Relaxed point defects in PtHf5Mg6I36 (P321)

Each is one defect in a periodic cell, named by the atoms that it adds and removes. Nearby atoms may have rearranged, and its site needn't be the most stable one. Unless it was free, the lattice is the bulk crystal's, which may come from another functional.

Li in place of one Mg atom (Hf5I36LiMg5Pt, charge +1), relaxed in r2SCAN+rVV10:
48
Lattice="-6.1986 -10.7362 0 -12.3971 0 0 0 0 -13.4798" pbc="T T T"
Mg -14.531 -10.73 -13.469
Pt -6.211 -10.726 -13.452
Mg -8.249 -7.205 -13.473
Hf -6.214 -3.582 -13.45
I -16.69 -9.628 -11.901
I -8.11 -9.611 -11.895
I -14.358 -5.91 -11.852
I -12.466 -2.19 -11.898
I -12.526 -9.461 -11.831
I -10.369 -6.117 -11.836
I -6.223 -5.878 -11.808
I -8.167 -2.394 -11.792
I -4.212 -2.406 -11.84
I -8.426 -4.874 -8.602
I -10.288 -1.279 -8.592
I -14.604 -8.317 -8.505
I -12.443 -4.713 -8.481
I -6.181 -8.313 -8.388
I -4.103 -4.859 -8.353
I -10.378 -8.53 -8.309
I -2.369 -1.228 -8.347
I -6.135 -1.439 -7.908
Hf -10.38 -3.536 -7.038
Li -14.596 -10.507 -6.797
Hf -16.486 -7.248 -6.752
Mg -8.226 -7.107 -6.772
Mg -2.094 -3.583 -6.681
Hf -10.314 -10.64 -6.436
I -8.125 -2.44 -5.495
I -10.183 -5.727 -5.151
I -12.193 -2.374 -5.212
I -14.493 -5.972 -5.108
I -6.105 -6.008 -5.111
I -16.484 -9.436 -5.049
I -8.249 -9.448 -5.019
I -12.336 -9.581 -4.934
I -3.854 -2.233 -4.788
I -14.398 -8.341 -1.668
I -10.391 -8.275 -1.669
I -8.137 -4.853 -1.657
I -12.43 -4.841 -1.682
I -6.385 -1.309 -1.691
I -4.165 -4.659 -1.64
I -6.219 -8.532 -1.538
I -10.496 -1.102 -1.525
I -1.89 -1.107 -1.548
Hf -12.413 -7.148 -0.052
Mg -2.053 -3.543 -0.011

Li in place of one Mg atom (Hf5I36LiMg5Pt, atomic moments summing to 0.7 μB), relaxed in r2SCAN+rVV10:
48
Lattice="-6.1986 -10.7362 0 -12.3971 0 0 0 0 -13.4798" pbc="T T T"
Pt -6.207 -10.729 -13.471
Mg -8.25 -7.21 -13.478
Mg -8.334 -0.001 -13.463
Hf -6.215 -3.588 -13.438
I -16.692 -9.644 -11.903
I -8.114 -9.626 -11.919
I -12.455 -2.198 -11.917
I -12.527 -9.467 -11.837
I -10.363 -6.138 -11.835
I -14.341 -5.905 -11.848
I -6.231 -5.893 -11.812
I -8.176 -2.4 -11.794
I -4.207 -2.434 -11.822
I -14.605 -8.314 -8.489
I -8.403 -4.849 -8.535
I -12.412 -4.684 -8.477
I -10.297 -1.271 -8.523
I -10.331 -8.511 -8.36
I -6.181 -8.283 -8.386
I -4.106 -4.824 -8.347
I -2.243 -1.205 -8.331
I -6.147 -1.294 -8.087
Hf -10.344 -3.529 -6.945
Li -14.574 -10.547 -6.774
Hf -16.494 -7.215 -6.747
Mg -8.242 -7.133 -6.744
Mg -2.068 -3.577 -6.714
Hf -10.326 -10.68 -6.528
I -8.206 -2.421 -5.341
I -10.238 -5.806 -5.16
I -16.482 -9.425 -5.056
I -14.501 -5.961 -5.106
I -6.132 -6.028 -5.086
I -12.233 -2.429 -5.146
I -12.314 -9.582 -4.974
I -8.271 -9.478 -5.035
I -3.924 -2.259 -4.872
I -14.393 -8.339 -1.663
I -10.392 -8.273 -1.674
I -12.431 -4.845 -1.678
I -8.135 -4.848 -1.652
I -6.376 -1.306 -1.672
I -6.22 -8.527 -1.55
I -4.161 -4.645 -1.64
I -1.893 -1.109 -1.569
I -10.488 -1.09 -1.542
Hf -12.414 -7.154 -0.054
Mg -2.056 -3.529 -0.013

Li in place of one Mg atom (Hf15I108LiMg17Pt3, charge -1), relaxed in r2SCAN+rVV10:
144
Lattice="12.3971 0 -13.4798 -6.1986 10.7362 -13.4798 6.1986 10.7362 13.4798" pbc="T T T"
I 4.038 9.535 -21.876
I 8.301 9.459 -21.887
I 6.22 13.206 -21.88
Hf 8.305 7.253 -20.212
Hf 2.086 10.736 -20.218
Hf 8.307 14.221 -20.226
I 6.22 8.266 -18.555
I 4.04 11.939 -18.563
I 8.305 12.02 -18.547
I 6.166 5.887 -15.158
I 10.416 13.134 -15.163
I 2.013 13.194 -15.16
I 10.468 5.901 -15.131
I -0.122 9.449 -15.131
I 6.179 12.941 -15.053
I 8.248 16.848 -15.13
I 4.302 9.617 -15.047
I 8.107 9.66 -15.049
Mg 10.364 3.536 -13.48
Mg 4.155 7.206 -13.48
Mg -2.12 10.735 -13.475
Pt 6.191 10.743 -13.481
Mg 10.279 10.733 -13.49
Mg 4.162 14.262 -13.48
Mg 10.361 17.938 -13.481
Hf 0.001 7.159 -13.425
Hf 12.395 7.155 -13.434
Hf 6.2 17.89 -13.435
I 10.501 1.117 -11.92
I 6.176 8.538 -11.919
I -4.286 11.815 -11.912
I 8.116 11.813 -11.92
I 4.305 11.858 -11.901
I 12.37 19.275 -11.914
I 8.249 4.613 -11.825
I 4.278 4.835 -11.827
I 12.363 4.849 -11.796
I -1.98 8.338 -11.796
I 2.015 8.281 -11.796
I 10.413 8.339 -11.803
I -0.122 12.018 -11.827
I 12.268 12.018 -11.826
I 2.054 15.359 -11.834
I 6.167 15.587 -11.8
I 10.482 15.575 -11.823
I 8.213 19.021 -11.805
I -2.204 13.133 -8.475
I 8.343 2.292 -8.421
I 3.999 2.369 -8.431
I 2.094 5.893 -8.381
I -2.145 5.973 -8.382
I 10.241 5.974 -8.385
I 6.237 6.084 -8.427
I 4.042 9.538 -8.366
I 8.318 9.475 -8.389
I 0.065 9.592 -8.392
I 12.442 9.607 -8.374
I 2.139 13.025 -8.442
I 14.542 13.013 -8.444
I 10.207 13.109 -8.431
I 6.236 13.217 -8.401
I 8.305 16.633 -8.376
I 4.048 16.695 -8.368
I 0.048 16.816 -8.441
I 12.449 16.807 -8.405
I 6.243 20.351 -8.378
I 14.48 5.894 -8.35
Hf 2.053 3.584 -6.739
Mg 10.364 3.587 -6.734
Mg 4.112 7.191 -6.741
Hf 8.256 7.163 -6.74
Li -2.067 10.731 -6.74
Hf 1.975 10.736 -6.737
Mg 10.334 10.736 -6.74
Hf 14.477 10.736 -6.74
Mg 4.112 14.281 -6.735
Hf 8.255 14.313 -6.74
Hf 2.053 17.89 -6.741
Mg 10.363 17.887 -6.744
I 6.242 1.125 -5.103
I 12.449 4.66 -5.07
I 4.05 4.776 -5.111
I 8.302 4.842 -5.108
I 6.238 8.256 -5.079
I 0.067 11.882 -5.082
I 4.045 11.932 -5.112
I 12.442 11.871 -5.108
I 8.322 12.003 -5.089
I -2.142 15.503 -5.098
I 10.243 15.501 -5.096
I 2.089 15.581 -5.102
I 14.481 15.582 -5.124
I 8.345 19.182 -5.053
I 0.05 4.66 -5.04
I -2.197 8.34 -5.009
I 2.142 8.446 -5.032
I 10.209 8.366 -5.047
I 14.539 8.459 -5.036
I 6.238 15.389 -5.047
I 3.999 19.104 -5.044
I 4.215 2.398 -1.676
I 6.164 5.882 -1.68
I -0.118 9.449 -1.654
I 12.276 9.452 -1.65
I 10.416 13.132 -1.677
I 2.017 13.19 -1.679
I 14.413 13.192 -1.68
I -0.028 16.621 -1.676
I 8.245 16.852 -1.651
I -0.02 2.2 -1.571
I 10.472 5.902 -1.65
I 2.046 6.105 -1.65
I 4.306 9.619 -1.569
I 16.701 9.617 -1.57
I 8.114 9.655 -1.568
I 6.176 12.935 -1.569
I 4.274 16.639 -1.649
I 1.916 20.389 -1.567
Hf 12.4 14.318 -0.05
Pt 0 0 -0.004
Hf 6.195 3.578 -0.041
Mg 4.154 7.201 -0.005
Pt 6.199 10.737 -0.002
Mg 10.278 10.734 -0.001
Hf 0.002 14.311 -0.048
Mg 4.156 14.269 0.001
I 6.173 8.536 1.559
I 8.115 11.816 1.565
I 4.304 11.851 1.565
I 12.27 12.021 1.65
I 4.276 4.839 1.655
I 2.015 8.281 1.678
I 10.417 8.338 1.678
I 2.052 15.347 1.656
I 6.168 15.584 1.68
I 4.036 9.521 5.089
I 8.329 9.465 5.087
I 6.221 13.217 5.1
Mg 4.105 7.124 6.735
Mg 10.334 10.736 6.74
Mg 4.104 14.352 6.746
I 6.223 8.256 8.382
I 4.036 11.955 8.39
I 8.33 12.011 8.394
